Relaxed structures: P6/mmm NbB2(10-11) on P6/mmm TaB2(10-11)

1 cell of NbB2(10-11) on 1 of TaB2(10-11), with [1-210] along [1-210]; the film is strained by −0.4% and −0.5% in the plane and +0.3% along its normal. The learned potential PET-MAD placed the film on the substrate, for up to three pairs of terminations. DFT then relaxed up to 6 Å on each side of the interface, with the rest of the substrate held and the rest of the film rigid, and the same atoms of each slab alone.

The interface (24 B, 6 Nb and 6 Ta atoms), relaxed in r2SCAN+rVV10:
36
Lattice="3.082 0 0 -1.541 4.2523 0 0 0 38.4" pbc="T T F"
B 0.002 1.838 7.457
B 1.542 2.491 7.732
Ta 1.542 0.058 7.863
B 1.542 3.587 9.499
Ta 0.002 1.771 9.854
B 0 4.177 10.177
B 1.541 1.073 11.569
Ta 1.541 3.482 11.911
B 0 1.632 12.26
B 0 2.749 13.645
Ta 1.545 0.905 13.988
B 1.541 3.312 14.344
B 0.008 0.177 15.719
Ta 0.01 2.577 16.071
B 1.548 0.735 16.419
B 1.553 1.847 17.797
Ta -1.53 4.247 18.146
B 0.012 2.414 18.485
B 0.019 3.523 19.877
Nb 1.558 1.674 20.213
B 1.56 4.085 20.567
B 0.023 0.942 21.96
Nb 0.019 3.346 22.301
B 1.563 1.496 22.662
B 1.568 2.616 24.044
Nb 0.022 0.766 24.4
B 0.027 3.173 24.747
B 1.567 0.043 26.143
Nb 1.567 2.438 26.489
B 0.026 0.586 26.84
B 0.025 1.716 28.238
Nb 0.026 4.118 28.57
B 1.566 2.289 28.928
Nb 0.027 1.552 30.572
B 1.567 3.392 30.563
B 0.027 4.02 30.968

The strained slab of P6/mmm NbB2(10-11) alone (12 B and 6 Nb atoms), relaxed in r2SCAN+rVV10:
18
Lattice="3.082 0 0 -1.541 4.2523 0 0 0 25.6" pbc="T T F"
B -0.009 3.389 7.276
B 1.534 3.996 7.638
Nb 1.534 1.576 7.681
B -0.01 0.849 9.311
Nb -0.008 3.273 9.681
B 1.532 1.43 10.001
B 1.536 2.567 11.397
Nb -0.011 0.725 11.768
B -0.004 3.128 12.103
B -0.004 4.251 13.499
Nb 1.537 2.393 13.845
B -0.005 0.541 14.196
B -0.005 1.671 15.593
Nb -0.004 4.073 15.926
B 1.536 2.244 16.284
Nb -0.004 1.507 17.927
B 1.536 3.347 17.918
B -0.003 3.975 18.323
